Relaxed structures from a DFT study of Si on Nb's site at the 1/2⟨111⟩ screw dislocation in Nb (Im-3m)

They can include metastable forms and reference structures, such as a clean host or a free molecule. Learned potentials proposed many of the starting structures, and made any amorphous part.

The defect in the perfect supercell (Nb215Si), relaxed in PBEsol with the first 36 atoms held:
216
Lattice="21.3781 0 -0.9448 12.0252 20.8283 0 0 0 8.5031" pbc="T T T"
Nb 8.017 9.257 0
Nb 12.025 11.571 0
Nb 24.05 13.886 0
Nb 20.042 16.2 0
Nb 10.689 9.257 0.945
Nb 6.681 11.571 0.945
Nb 18.706 13.886 0.945
Nb 22.714 16.2 0.945
Nb 9.353 6.943 1.89
Nb 9.353 11.571 1.89
Nb 21.378 13.886 1.89
Nb 21.378 18.514 1.89
Nb 8.017 9.257 2.834
Nb 12.025 11.571 2.834
Nb 24.05 13.886 2.834
Nb 20.042 16.2 2.834
Nb 10.689 9.257 3.779
Nb 6.681 11.571 3.779
Nb 18.706 13.886 3.779
Nb 22.714 16.2 3.779
Nb 9.353 6.943 4.724
Nb 9.353 11.571 4.724
Nb 21.378 13.886 4.724
Nb 21.378 18.514 4.724
Nb 8.017 9.257 5.669
Nb 12.025 11.571 5.669
Nb 24.05 13.886 5.669
Nb 20.042 16.2 5.669
Nb 10.689 9.257 6.614
Nb 6.681 11.571 6.614
Nb 18.706 13.886 6.614
Nb 22.714 16.2 6.614
Nb 9.353 6.943 7.558
Nb 9.353 11.571 7.558
Nb 21.378 13.886 7.558
Nb 21.378 18.514 7.558
Nb 21.368 0.016 -0.936
Nb 8.014 0.002 0.001
Nb 16.044 0.006 0
Nb 3.978 2.316 0.01
Nb 12.029 2.314 0.003
Si 20.042 2.312 0
Nb 8.013 4.628 0.002
Nb 16.044 4.621 -0.002
Nb 24.04 4.622 0
Nb 12.029 6.94 0.001
Nb 20.043 6.93 0
Nb 16.037 9.254 -0.001
Nb 24.047 9.255 -0.001
Nb 20.042 11.567 0
Nb 8.019 13.887 0.003
Nb 16.032 13.885 -0.002
Nb 12.026 16.206 -0.004
Nb 28.061 16.201 0.001
Nb 16.026 18.518 -0.003
Nb 24.055 18.517 0
Nb 32.067 18.526 -0.001
Nb 2.662 0.006 0.946
Nb 10.693 0.001 0.943
Nb 18.713 0.017 0.942
Nb 6.677 2.315 0.942
Nb 14.727 2.313 0.934
Nb 22.695 2.312 0.936
Nb 10.692 4.627 0.944
Nb 18.717 4.611 0.935
Nb 6.676 6.94 0.944
Nb 14.705 6.938 0.948
Nb 22.699 6.918 0.934
Nb 18.705 9.25 0.949
Nb 14.699 11.572 0.947
Nb 22.712 11.57 0.942
Nb 10.688 13.89 0.945
Nb 26.724 13.887 0.947
Nb 14.694 16.203 0.946
Nb 30.731 16.205 0.948
Nb 18.702 18.518 0.944
Nb 26.729 18.516 0.948
Nb 5.34 0.004 1.892
Nb 13.373 0.002 1.887
Nb 21.354 0.041 1.862
Nb 9.356 2.315 1.89
Nb 17.419 2.314 1.862
Nb 5.338 4.625 1.891
Nb 13.373 4.625 1.887
Nb 21.355 4.587 1.86
Nb 25.378 6.936 1.886
Nb 17.365 6.951 1.902
Nb 21.374 9.248 1.886
Nb 5.343 9.255 1.887
Nb 13.364 9.256 1.889
Nb 17.37 11.57 1.891
Nb 25.385 11.57 1.887
Nb 13.358 13.888 1.887
Nb 17.367 16.203 1.89
Nb 25.387 16.201 1.891
Nb 13.346 18.54 1.878
Nb 29.389 18.501 1.903
Nb 8.018 -0.001 2.834
Nb 16.06 0.008 2.826
Nb 4.02 2.315 2.845
Nb 12.035 2.314 2.829
Nb 20.042 2.316 2.796
Nb 8.016 4.629 2.835
Nb 16.061 4.615 2.825
Nb 24.029 4.612 2.825
Nb 12.03 6.942 2.837
Nb 20.038 6.916 2.825
Nb 16.035 9.254 2.838
Nb 24.045 9.25 2.827
Nb 20.041 11.568 2.836
Nb 8.017 13.887 2.836
Nb 16.032 13.889 2.835
Nb 12.021 16.21 2.831
Nb 28.06 16.202 2.84
Nb 16.025 18.522 2.831
Nb 24.055 18.515 2.836
Nb 32.062 18.54 2.824
Nb 2.651 0.017 3.771
Nb 10.693 0.001 3.777
Nb 18.717 0.017 3.794
Nb 6.681 2.314 3.782
Nb 14.704 2.312 3.778
Nb 22.692 2.315 3.792
Nb 10.691 4.628 3.777
Nb 18.717 4.609 3.792
Nb 6.677 6.94 3.78
Nb 14.703 6.935 3.784
Nb 22.711 6.939 3.773
Nb 18.709 9.25 3.783
Nb 14.697 11.573 3.781
Nb 22.713 11.569 3.775
Nb 10.688 13.889 3.779
Nb 26.722 13.884 3.781
Nb 14.694 16.209 3.774
Nb 18.703 18.517 3.781
Nb 26.727 18.52 3.786
Nb 5.336 0.002 4.729
Nb 13.371 0.001 4.72
Nb 21.367 0.019 4.709
Nb 9.353 2.315 4.724
Nb 17.391 2.313 4.711
Nb 5.335 4.628 4.728
Nb 13.37 4.627 4.718
Nb 21.366 4.61 4.709
Nb 17.375 6.937 4.726
Nb 5.343 9.255 4.72
Nb 13.363 9.255 4.726
Nb 21.373 9.251 4.718
Nb 17.371 11.568 4.729
Nb 25.387 11.573 4.722
Nb 13.36 13.889 4.72
Nb 9.358 16.205 4.729
Nb 17.368 16.202 4.722
Nb 25.388 16.202 4.728
Nb 13.357 18.52 4.721
Nb 29.398 18.517 4.73
Nb 8.014 0.001 5.671
Nb 16.055 0.016 5.678
Nb 4.001 2.317 5.669
Nb 12.025 2.315 5.666
Nb 20.041 2.312 5.706
Nb 8.013 4.628 5.671
Nb 16.055 4.612 5.676
Nb 24.023 4.62 5.677
Nb 4.004 6.937 5.662
Nb 12.028 6.94 5.668
Nb 20.047 6.917 5.678
Nb 16.038 9.248 5.674
Nb 24.049 9.255 5.663
Nb 20.043 11.568 5.669
Nb 8.018 13.888 5.672
Nb 16.034 13.883 5.667
Nb 12.022 16.207 5.665
Nb 28.064 16.206 5.676
Nb 16.028 18.522 5.664
Nb 24.054 18.517 5.668
Nb 32.071 18.54 5.677
Nb 2.645 0.013 6.622
Nb 10.689 0 6.613
Nb 18.729 0.041 6.643
Nb 6.671 2.315 6.619
Nb 14.686 2.314 6.602
Nb 22.664 2.314 6.641
Nb 10.688 4.63 6.614
Nb 18.73 4.587 6.639
Nb 6.676 6.942 6.612
Nb 14.706 6.934 6.617
Nb 22.719 6.955 6.6
Nb 18.71 9.246 6.617
Nb 14.699 11.567 6.613
Nb 22.714 11.57 6.611
Nb 10.69 13.889 6.612
Nb 26.724 13.887 6.616
Nb 14.696 16.203 6.61
Nb 18.701 18.515 6.612
Nb 26.731 18.521 6.617
Nb 13.366 18.506 7.545
Nb 5.333 0.004 7.561
Nb 13.367 0.004 7.556
Nb 9.35 2.314 7.558
Nb 17.389 2.315 7.566
Nb 5.333 4.627 7.56
Nb 13.366 4.625 7.555
Nb 21.371 4.61 7.561
Nb 17.385 6.916 7.57
Nb 25.38 6.941 7.554
Nb 5.344 9.256 7.557
Nb 13.364 9.255 7.559
Nb 21.378 9.251 7.555
Nb 17.373 11.569 7.561
Nb 25.386 11.57 7.557
Nb 13.361 13.886 7.557
Nb 9.357 16.208 7.562
Nb 17.367 16.201 7.559
Nb 25.388 16.202 7.56
Nb 29.41 18.539 7.569
